Relaxed structures from a DFT study of these cases:
- an N dangling bond (backed by two Si) with added F near the interface of Si3N4 on Si(001)
- an N dangling bond (backed by two Si) near the interface of Si3N4 on Si(001)

They can include metastable forms and reference structures, such as a clean host or a free molecule. Learned potentials proposed many of the starting structures, and made any amorphous part.

A periodic cell (H17N72Si163, charge -1), relaxed in HSE06:
252
Lattice="11.5491 0 0 0 11.5491 0 0.5542 0.4135 28.1478" pbc="T T T"
H 7.309 2.618 0.007
Si 6.608 8.852 0.021
N 6.939 3.572 0.067
N 11.436 5.02 0.13
N 6.522 10.566 0.101
H 0.118 5.994 0.276
N 4.064 3.956 0.454
N 4.155 0.205 0.568
Si 9.706 0.431 0.806
Si 9.718 8.453 0.931
Si 9.913 4.571 0.953
Si 2.514 3.469 1.134
Si 5.675 3.805 1.193
Si 2.551 11.516 1.231
Si 2.844 7.718 1.353
Si 5.648 11.366 1.386
Si 5.238 7.814 1.556
Si 9.965 2.371 2.195
Si 2.142 5.656 2.351
Si 9.779 6.389 2.362
Si 5.998 1.894 2.537
Si 5.899 5.796 2.505
Si 9.646 10.176 2.475
Si 2.176 9.636 2.582
Si 2.28 1.809 2.694
Si 5.72 9.659 2.933
Si 8.037 2.151 3.704
Si 0.188 6.049 3.693
Si 0.202 2.145 3.769
Si 7.886 6.046 3.763
Si 0.107 9.872 3.767
Si 3.984 5.765 3.889
Si 7.834 9.839 3.946
Si 4.164 1.923 4.038
Si 3.849 9.735 4.226
Si 0.186 4.102 5.1
Si 7.934 4.071 5.102
Si 0.178 7.916 5.139
Si 0.172 0.222 5.182
Si 7.901 0.265 5.213
Si 7.858 7.879 5.236
Si 4.053 3.917 5.295
Si 3.954 7.694 5.315
Si 4.011 0.125 5.49
Si 9.83 4.051 6.507
Si 9.816 7.854 6.547
Si 9.815 0.177 6.591
Si 2.067 4.023 6.555
Si 6.027 4.026 6.552
Si 2.028 7.843 6.612
Si 5.936 7.836 6.594
Si 2.016 0.203 6.682
Si 6.021 0.183 6.677
Si 9.815 2.147 7.91
Si 9.815 5.943 7.929
Si 9.81 9.765 7.944
Si 5.983 2.144 7.974
Si 2.04 2.151 7.983
Si 2.057 5.925 7.954
Si 5.971 5.927 7.952
Si 2.071 9.767 7.969
Si 5.976 9.754 7.969
Si 7.913 2.149 9.312
Si 11.687 2.149 9.346
Si 4.011 2.153 9.289
Si 7.889 5.946 9.307
Si 11.713 5.929 9.332
Si 4.011 5.953 9.28
Si 7.888 9.738 9.334
Si 11.719 9.744 9.347
Si 4.022 9.774 9.301
Si 4.019 0.185 10.59
Si 7.892 0.182 10.598
Si 11.716 0.174 10.622
Si 4.001 4.069 10.676
Si 7.882 4.065 10.711
Si 11.716 4.06 10.739
Si 4.016 7.844 10.693
Si 7.873 7.817 10.735
Si 11.727 7.815 10.741
Si 5.951 0.223 11.918
Si 2.104 0.205 11.952
Si 5.916 4.085 12.04
Si 9.798 11.672 11.964
Si 2.112 4.079 12.092
Si 9.797 4.073 12.089
Si 2.12 7.83 12.117
Si 5.918 7.828 12.097
Si 9.796 7.784 12.105
Si 2.146 2.102 13.349
Si 5.882 2.126 13.31
Si 9.806 2.06 13.264
Si 2.073 9.856 13.325
Si 5.977 9.871 13.274
Si 9.794 9.76 13.351
Si 2.141 5.93 13.598
Si 5.882 5.912 13.559
Si 9.801 5.919 13.592
Si 7.854 2.023 14.527
Si 11.727 2.027 14.59
Si 4.045 10.022 14.569
Si 7.861 9.742 14.678
Si 11.707 9.782 14.708
Si 4.025 2.192 14.788
Si 7.811 5.846 14.922
Si 11.762 5.926 14.985
Si 4.025 5.92 15.113
Si 7.85 11.725 15.923
Si 4.117 8.22 15.968
Si 11.643 11.729 16.014
Si 4.014 0.28 16.126
Si 7.864 3.739 16.08
Si 11.717 3.792 16.097
Si 7.773 7.871 16.146
Si 11.839 7.984 16.24
Si 3.995 3.801 16.573
H 9.62 9.812 17.11
Si 9.688 0.682 17.278
Si 9.797 3.152 17.285
Si 9.745 8.322 17.302
Si 2.355 8.684 17.392
Si 6.031 11.704 17.391
Si 1.99 11.791 17.397
Si 5.902 8.53 17.46
Si 6.171 3.21 17.651
Si 1.805 3.307 17.735
N 6.081 10.132 18.168
N 2.11 10.25 18.249
N 1.625 1.642 18.476
N 6.279 1.551 18.461
N 2.766 7.432 18.535
N 5.64 7.374 18.726
H 6.373 6.677 18.81
N 9.807 3.99 18.87
N 6.65 4.331 18.942
N 1.334 4.519 18.941
H 11.587 7.196 18.878
H 6.809 10.093 18.89
N 4.014 5.095 19.426
Si 4.169 6.829 19.404
N 11.141 9.891 19.426
Si 9.94 11.155 19.394
Si 1.355 7.336 19.53
Si 9.829 8.72 19.611
Si 8.227 4.065 19.673
Si 11.331 4.24 19.763
Si 1.252 10.154 19.786
Si 0.79 1.368 20.049
N 8.763 10.08 20.111
N 10.681 0.87 20.213
Si 6.417 1.697 20.226
Si 5.368 4.302 20.187
Si 2.47 4.895 20.262
H 10.063 1.641 20.441
N 1.64 8.733 20.534
N 7.825 2.629 20.617
N 5.105 2.708 20.704
N 0.51 2.923 20.663
N 1.743 6.336 20.807
N 1.605 11.538 20.798
H 4.016 10.283 20.875
N 9.303 7.766 20.973
H 6.136 8.677 21.044
N 8.398 5.055 21.078
N 4.151 7.169 21.17
N 10.951 5.063 21.265
N 5.995 0.574 21.508
Si 2.578 7.726 21.524
H 6.524 5.787 21.604
Si 8.363 9.225 21.596
N 5.777 5.109 21.653
Si 9.6 6.158 21.683
N 6.637 9.243 21.722
N 3.089 4.375 21.805
N 4 10.414 21.885
Si 8.31 3.599 21.997
Si 11.251 3.489 22.051
Si 4.889 1.8 22.167
Si 4.28 5.702 22.206
Si 2.66 11.483 22.234
Si 5.712 10.584 22.303
N 3.172 1.585 22.359
N 9.787 2.773 22.375
H 11.61 8.762 22.49
Si 2.503 3.113 22.842
H 11.021 11.6 22.812
N 11.317 7.96 23.032
N 2.412 8.089 23.105
N 0.821 3.056 23.228
N 8.989 9.552 23.21
N 9.284 6.433 23.404
N 8.007 3.823 23.7
N 5.444 2.031 23.822
Si 9.829 8.092 23.817
N 2.093 10.852 23.798
N 10.89 11.55 23.819
N 8.226 0.956 23.863
Si 9.107 2.427 23.909
N 4.21 5.95 23.901
Si 1.113 7.435 23.933
N 6.069 10.822 24.003
N 1.364 5.794 24.105
H 4.434 7.931 24.235
Si 9.228 11.088 24.183
Si 2.676 9.261 24.307
N 3.088 3.53 24.374
Si 6.594 0.877 24.455
Si 8.385 5.349 24.484
H 0.61 5.292 24.566
N 4.311 8.842 24.663
Si 2.834 5.204 24.751
Si 0.8 11.558 24.776
Si 11.976 2.766 24.859
N 7.032 6.315 24.865
Si 5.489 5.669 25.01
N 10.271 2.555 25.078
Si 4.474 2.803 25.076
N 1.411 8.452 25.311
Si 5.579 9.76 25.297
N 1.293 1.502 25.537
N 10.114 8.41 25.529
N 5.236 4.158 25.778
N 8.795 10.818 25.836
N 11.939 4.101 25.925
N 9.115 4.945 26.011
N 11.893 10.725 26.143
N 6.577 0.992 26.194
Si 11.666 9.049 26.248
N 3.933 1.735 26.318
Si 10.282 3.767 26.269
N 6.972 8.84 26.264
Si 8.818 9.199 26.345
N 2.816 5.337 26.488
N 5.166 6.548 26.53
Si 6.785 7.053 26.476
N 4.721 10.58 26.492
Si 2.315 1.722 26.943
Si 5.037 0.617 26.995
H 4.033 10.027 26.981
Si 7.991 11.887 27.043
Si 4.453 5.086 27.06
Si 1.426 4.577 27.172
H 10.224 3.247 27.634
Si 8.549 5.246 27.682
N 7.746 6.679 27.73
Si 12 11.068 27.825
N 9.018 1.275 27.922
N 2.08 3.184 27.942
N 8.89 9.059 28.04
N 11.629 9.243 28.015
N 2.035 11.889 27.997
H 3.005 8.314 28.075

A periodic cell (H17N72Si163, net moment 1 μB), relaxed in HSE06:
252
Lattice="11.5491 0 0 0 11.5491 0 0.5542 0.4135 28.1478" pbc="T T T"
Si 6.606 8.858 0.007
N 6.941 3.588 0.066
N 11.437 5.015 0.132
N 6.539 10.577 0.102
H 0.127 5.985 0.293
N 4.064 3.955 0.452
N 4.157 0.208 0.565
Si 9.737 0.413 0.786
Si 9.911 4.567 0.923
Si 9.721 8.446 0.886
Si 2.517 3.463 1.13
Si 5.673 3.81 1.194
Si 2.556 11.517 1.231
Si 2.848 7.715 1.343
Si 5.65 11.371 1.382
Si 5.241 7.817 1.545
Si 9.956 2.349 2.237
Si 2.149 5.655 2.347
Si 9.776 6.388 2.389
Si 5.995 1.897 2.536
Si 5.895 5.801 2.502
Si 9.673 10.099 2.53
Si 2.191 9.63 2.579
Si 2.284 1.807 2.694
Si 5.719 9.658 2.925
Si 8.021 2.15 3.722
Si 0.198 6.039 3.693
Si 0.213 2.136 3.779
Si 7.875 6.047 3.769
Si 0.14 9.856 3.79
Si 3.985 5.764 3.891
Si 4.165 1.922 4.042
Si 7.821 9.842 3.959
Si 3.856 9.733 4.23
Si 0.188 4.097 5.112
Si 7.933 4.072 5.116
Si 0.175 0.218 5.2
Si 7.903 0.268 5.23
Si 0.183 7.899 5.161
Si 4.055 3.916 5.297
Si 3.959 7.691 5.318
Si 7.859 7.875 5.251
Si 4.015 0.124 5.493
Si 9.832 4.05 6.515
Si 9.817 0.174 6.603
Si 2.072 4.02 6.561
Si 6.025 4.025 6.56
Si 2.037 7.835 6.623
Si 5.934 7.834 6.604
Si 9.816 7.852 6.558
Si 2.024 0.197 6.691
Si 6.02 0.179 6.687
Si 9.817 2.146 7.919
Si 9.816 5.939 7.939
Si 2.041 2.148 7.989
Si 5.985 2.142 7.98
Si 2.061 5.919 7.963
Si 5.972 5.924 7.96
Si 2.073 9.762 7.977
Si 5.977 9.751 7.978
Si 9.812 9.764 7.955
Si 7.914 2.147 9.318
Si 4.014 2.15 9.293
Si 7.89 5.944 9.314
Si 11.716 5.928 9.338
Si 4.014 5.951 9.287
Si 7.889 9.735 9.342
Si 4.024 9.77 9.308
Si 11.69 2.148 9.352
Si 11.722 9.741 9.354
Si 4.019 0.183 10.594
Si 7.894 0.181 10.603
Si 11.717 0.172 10.627
Si 4.003 4.065 10.68
Si 7.883 4.063 10.717
Si 11.717 4.058 10.744
Si 4.017 7.842 10.699
Si 7.874 7.815 10.741
Si 11.729 7.814 10.748
Si 5.951 0.221 11.921
Si 2.106 0.203 11.955
Si 5.917 4.083 12.044
Si 9.799 11.671 11.967
Si 2.114 4.078 12.096
Si 9.799 4.072 12.093
Si 2.122 7.828 12.122
Si 5.919 7.826 12.102
Si 9.798 7.782 12.109
Si 5.883 2.124 13.312
Si 9.807 2.058 13.266
Si 2.074 9.856 13.326
Si 5.977 9.87 13.276
Si 2.147 2.101 13.351
Si 9.794 9.759 13.354
Si 2.142 5.929 13.6
Si 5.882 5.91 13.561
Si 9.803 5.917 13.595
Si 7.854 2.021 14.528
Si 11.728 2.026 14.591
Si 4.046 10.023 14.569
Si 7.861 9.741 14.679
Si 11.708 9.781 14.709
Si 4.026 2.191 14.789
Si 7.812 5.845 14.923
Si 11.764 5.926 14.986
Si 4.026 5.92 15.115
Si 7.85 11.724 15.923
Si 4.117 8.22 15.967
Si 11.643 11.729 16.014
Si 4.014 0.28 16.127
Si 7.865 3.738 16.079
Si 11.718 3.792 16.096
Si 7.773 7.87 16.146
Si 11.841 7.983 16.239
Si 3.995 3.801 16.573
H 9.624 9.812 17.103
Si 9.688 0.683 17.276
Si 9.797 3.152 17.282
Si 9.746 8.323 17.297
Si 2.356 8.685 17.391
Si 6.03 11.704 17.39
Si 1.989 11.791 17.397
Si 5.902 8.53 17.459
Si 6.17 3.21 17.648
Si 1.805 3.306 17.733
N 6.079 10.131 18.168
N 2.11 10.25 18.249
N 1.624 1.643 18.476
N 6.28 1.551 18.459
N 2.765 7.432 18.534
N 5.641 7.371 18.723
H 6.372 6.671 18.8
N 9.807 3.989 18.869
N 6.649 4.331 18.939
N 1.334 4.518 18.939
H 11.584 7.194 18.876
H 6.807 10.093 18.889
N 4.013 5.094 19.426
Si 4.17 6.828 19.4
N 11.139 9.893 19.425
Si 9.939 11.158 19.389
Si 1.353 7.335 19.527
Si 9.829 8.722 19.604
Si 8.227 4.066 19.669
Si 11.33 4.241 19.76
Si 1.25 10.153 19.783
Si 0.788 1.369 20.048
N 8.76 10.082 20.104
N 10.678 0.872 20.214
Si 6.416 1.699 20.222
Si 5.368 4.303 20.184
Si 2.468 4.894 20.26
H 10.058 1.646 20.423
N 1.636 8.732 20.533
N 7.824 2.632 20.617
N 5.103 2.71 20.701
N 0.509 2.925 20.665
N 1.742 6.335 20.805
N 1.601 11.538 20.797
H 4.009 10.266 20.877
N 9.303 7.771 20.97
H 6.132 8.677 21.045
N 8.395 5.058 21.073
N 4.153 7.169 21.168
N 10.95 5.066 21.262
N 5.994 0.578 21.508
Si 2.579 7.724 21.516
H 6.516 5.794 21.597
Si 8.36 9.229 21.585
N 5.777 5.107 21.654
Si 9.597 6.16 21.673
N 6.635 9.245 21.722
N 3.086 4.376 21.806
N 3.997 10.414 21.886
Si 11.248 3.493 22.049
Si 8.304 3.605 21.993
Si 4.885 1.804 22.161
Si 4.278 5.702 22.201
Si 2.658 11.485 22.226
Si 5.71 10.588 22.295
N 3.168 1.586 22.361
N 9.784 2.782 22.38
H 11.612 8.747 22.457
Si 2.497 3.114 22.84
H 11.023 11.614 22.806
N 11.318 7.963 23.025
N 2.415 8.086 23.1
N 0.813 3.059 23.233
N 8.987 9.558 23.204
N 9.279 6.439 23.396
N 8 3.83 23.699
N 5.441 2.036 23.819
Si 9.828 8.096 23.8
N 2.092 10.853 23.795
N 10.889 11.559 23.813
N 8.224 0.962 23.858
Si 9.1 2.435 23.906
N 4.206 5.951 23.9
Si 1.112 7.433 23.921
N 6.066 10.827 23.999
N 1.359 5.793 24.107
H 4.434 7.936 24.232
Si 9.228 11.094 24.166
Si 2.675 9.262 24.296
Si 6.591 0.883 24.443
N 3.08 3.529 24.376
Si 8.379 5.359 24.47
H 0.599 5.291 24.554
Si 2.831 5.204 24.746
N 4.307 8.844 24.665
Si 0.8 11.558 24.765
Si 11.966 2.764 24.86
N 7.027 6.322 24.863
Si 5.485 5.671 25.006
N 10.257 2.555 25.088
Si 4.471 2.806 25.07
N 1.411 8.449 25.302
Si 5.574 9.768 25.287
N 1.285 1.5 25.541
N 10.111 8.41 25.518
N 5.235 4.16 25.777
N 8.802 10.825 25.826
N 11.929 4.095 25.936
N 9.109 4.959 26.006
N 11.892 10.721 26.134
N 6.583 0.998 26.191
Si 11.662 9.043 26.224
N 3.933 1.735 26.314
Si 10.271 3.778 26.262
N 6.974 8.849 26.257
Si 8.814 9.203 26.323
N 2.814 5.336 26.488
N 5.165 6.549 26.532
Si 6.78 7.061 26.466
N 4.734 10.581 26.498
Si 2.316 1.722 26.935
Si 5.039 0.622 26.99
H 4.035 10.031 26.976
Si 7.991 11.882 27.023
Si 4.452 5.086 27.056
Si 1.43 4.572 27.169
H 10.184 3.275 27.645
Si 8.537 5.264 27.664
N 7.748 6.702 27.724
Si 12.025 11.045 27.809
N 9.031 1.247 27.94
N 2.078 3.18 27.942
N 8.894 9.072 28.026
N 11.639 9.23 28.003
N 2.033 11.888 27.998
H 7.851 3.046 28.139
H 3.006 8.315 28.067

A periodic cell (FH17N72Si163), relaxed in r2SCAN:
253
Lattice="11.5491 0 0 0 11.5491 0 0.5542 0.4135 28.1478" pbc="T T T"
H 7.188 2.61 0.033
N 6.881 3.592 0.08
N 11.432 5.022 0.097
Si 6.569 8.959 0.056
N 6.524 10.651 0.113
H 0.105 6.001 0.236
N 4.039 3.93 0.48
N 4.142 0.226 0.574
F 7.356 6.49 0.727
Si 9.707 0.44 0.806
Si 9.959 4.547 0.987
Si 9.695 8.457 0.952
Si 2.478 3.457 1.155
Si 2.536 11.52 1.24
Si 5.633 3.828 1.259
Si 2.767 7.732 1.34
Si 5.631 11.425 1.413
Si 5.153 7.852 1.553
Si 9.971 2.355 2.219
Si 2.095 5.661 2.357
Si 9.751 6.381 2.377
Si 9.62 10.185 2.483
Si 5.984 1.922 2.586
Si 5.803 5.824 2.587
Si 2.137 9.645 2.586
Si 2.258 1.802 2.713
Si 5.701 9.69 2.931
Si 8.031 2.161 3.729
Si 0.156 6.049 3.712
Si 0.194 2.144 3.8
Si 7.847 6.045 3.786
Si 0.078 9.884 3.779
Si 3.897 5.773 3.938
Si 7.813 9.842 3.954
Si 4.135 1.93 4.064
Si 3.822 9.735 4.223
Si 0.167 4.105 5.123
Si 7.914 4.075 5.127
Si 0.151 0.221 5.206
Si 7.883 0.266 5.227
Si 0.151 7.924 5.15
Si 4.022 3.916 5.325
Si 3.926 7.71 5.341
Si 7.84 7.884 5.251
Si 3.992 0.12 5.501
Si 9.812 4.056 6.527
Si 9.795 0.178 6.61
Si 2.041 4.022 6.583
Si 6.004 4.028 6.57
Si 5.917 7.838 6.608
Si 1.999 7.852 6.63
Si 9.796 7.86 6.563
Si 2 0.201 6.698
Si 6.002 0.184 6.689
Si 9.798 2.149 7.926
Si 9.801 5.949 7.944
Si 2.022 2.147 8.002
Si 5.964 2.143 7.987
Si 2.041 5.931 7.969
Si 5.956 5.93 7.966
Si 2.052 9.77 7.989
Si 5.961 9.755 7.981
Si 9.795 9.768 7.961
Si 7.897 2.149 9.325
Si 3.996 2.152 9.303
Si 7.876 5.948 9.318
Si 11.699 5.932 9.345
Si 3.997 5.955 9.292
Si 7.873 9.739 9.347
Si 4.009 9.774 9.312
Si 11.671 2.147 9.361
Si 11.703 9.747 9.364
Si 4.009 0.183 10.601
Si 7.882 0.182 10.61
Si 11.704 0.174 10.638
Si 3.99 4.069 10.686
Si 7.872 4.066 10.721
Si 11.706 4.061 10.749
Si 4.007 7.845 10.703
Si 7.864 7.818 10.745
Si 11.718 7.817 10.753
Si 5.942 0.222 11.927
Si 2.096 0.203 11.962
Si 5.906 4.085 12.047
Si 9.788 11.67 11.975
Si 2.104 4.08 12.101
Si 9.789 4.072 12.098
Si 2.112 7.831 12.125
Si 5.91 7.828 12.104
Si 9.788 7.783 12.114
Si 5.878 2.126 13.315
Si 9.802 2.058 13.271
Si 2.069 9.854 13.334
Si 5.972 9.869 13.28
Si 2.143 2.102 13.355
Si 9.791 9.757 13.361
Si 2.137 5.932 13.604
Si 5.877 5.913 13.563
Si 9.798 5.919 13.599
Si 7.85 2.019 14.53
Si 11.726 2.021 14.594
Si 4.043 10.019 14.574
Si 7.858 9.737 14.68
Si 11.705 9.777 14.718
Si 4.023 2.193 14.791
Si 7.807 5.847 14.923
Si 11.761 5.926 14.989
Si 4.024 5.927 15.117
Si 7.85 11.719 15.924
Si 4.123 8.221 15.978
Si 11.643 11.724 16.023
Si 4.014 0.279 16.125
Si 7.872 3.742 16.075
Si 11.727 3.791 16.094
Si 7.771 7.867 16.151
Si 11.843 7.977 16.25
Si 4.002 3.809 16.569
H 9.616 9.789 17.13
Si 9.684 0.679 17.284
Si 9.806 3.153 17.275
Si 9.744 8.3 17.307
Si 2.364 8.681 17.401
Si 6.029 11.703 17.387
Si 1.996 11.787 17.399
Si 5.911 8.534 17.47
Si 6.178 3.222 17.638
Si 1.822 3.312 17.728
N 6.075 10.137 18.185
N 2.117 10.248 18.263
N 6.282 1.554 18.449
N 1.64 1.643 18.478
N 2.78 7.44 18.557
N 5.668 7.383 18.749
H 6.39 6.669 18.802
N 9.824 4.002 18.861
N 6.664 4.341 18.936
N 1.358 4.534 18.935
H 11.593 7.182 18.91
H 6.811 10.102 18.901
N 4.037 5.106 19.436
Si 4.191 6.839 19.413
N 11.139 9.892 19.442
Si 9.935 11.158 19.4
Si 1.364 7.335 19.549
Si 9.83 8.716 19.61
Si 8.244 4.07 19.654
Si 11.35 4.253 19.747
Si 1.252 10.151 19.796
Si 0.797 1.369 20.044
N 8.756 10.079 20.119
N 10.683 0.874 20.218
Si 6.431 1.688 20.207
Si 5.391 4.31 20.186
Si 2.491 4.897 20.264
H 10.063 1.657 20.396
N 7.846 2.617 20.592
N 0.526 2.93 20.645
N 1.64 8.735 20.56
N 5.128 2.713 20.698
N 1.762 6.333 20.823
N 1.603 11.539 20.808
H 4.016 10.256 20.863
N 9.308 7.76 20.979
H 6.139 8.669 21.027
N 8.413 5.047 21.071
N 4.173 7.179 21.191
N 10.971 5.07 21.259
N 6.008 0.564 21.496
Si 2.593 7.727 21.536
H 6.543 5.804 21.597
Si 8.36 9.215 21.594
N 5.806 5.113 21.663
Si 9.613 6.15 21.669
N 6.633 9.218 21.73
N 3.119 4.383 21.815
N 4.003 10.396 21.875
Si 11.272 3.49 22.031
Si 8.323 3.582 21.97
Si 4.906 1.799 22.15
Si 4.312 5.712 22.218
Si 2.669 11.474 22.227
Si 5.715 10.574 22.283
N 3.192 1.577 22.358
N 9.808 2.772 22.357
H 11.612 8.754 22.483
Si 2.533 3.111 22.83
H 11.045 11.529 22.791
N 11.322 7.963 23.047
N 2.429 8.072 23.123
N 0.849 3.047 23.201
N 8.976 9.534 23.222
N 9.303 6.412 23.405
N 8.01 3.796 23.68
N 8.236 0.939 23.839
N 5.458 2.039 23.81
Si 9.832 8.085 23.826
N 2.113 10.833 23.802
N 10.907 11.502 23.801
Si 9.129 2.4 23.876
N 4.253 5.943 23.929
Si 1.118 7.427 23.938
N 6.06 10.827 23.992
N 1.379 5.785 24.098
H 4.458 7.926 24.23
Si 9.238 11.073 24.171
Si 2.683 9.245 24.321
Si 6.603 0.883 24.435
N 3.101 3.529 24.375
Si 8.413 5.309 24.448
H 0.618 5.264 24.523
Si 2.849 5.202 24.748
N 4.316 8.818 24.694
Si 12.022 2.733 24.819
Si 0.811 11.529 24.769
N 7.072 6.29 24.889
N 10.315 2.481 25.033
Si 5.523 5.623 25.035
Si 4.483 2.79 25.07
N 1.416 8.433 25.33
Si 5.565 9.779 25.28
N 1.319 1.474 25.52
N 10.107 8.404 25.545
N 5.261 4.128 25.805
N 8.81 10.838 25.842
N 11.969 4.064 25.899
N 9.133 4.822 25.965
N 11.895 10.713 26.146
N 6.584 1.011 26.179
Si 10.334 3.674 26.22
N 3.937 1.732 26.315
N 6.979 8.857 26.257
Si 11.667 9.035 26.261
Si 6.788 7.111 26.407
Si 8.828 9.225 26.359
N 2.839 5.335 26.489
N 4.741 10.586 26.507
N 5.24 6.508 26.605
Si 2.317 1.708 26.937
Si 5.046 0.631 27.002
H 4.041 10.038 26.989
Si 8.004 11.933 27.027
Si 4.462 5.052 27.087
Si 1.437 4.567 27.157
N 8.074 6.605 27.445
H 10.238 3.202 27.598
Si 8.678 5.014 27.636
Si 11.996 11.067 27.826
N 9.03 1.32 27.908
N 2.068 3.174 27.938
N 11.602 9.24 28.027
N 2.034 11.88 27.994
H 2.939 8.319 28.056
N 8.842 9.073 28.056
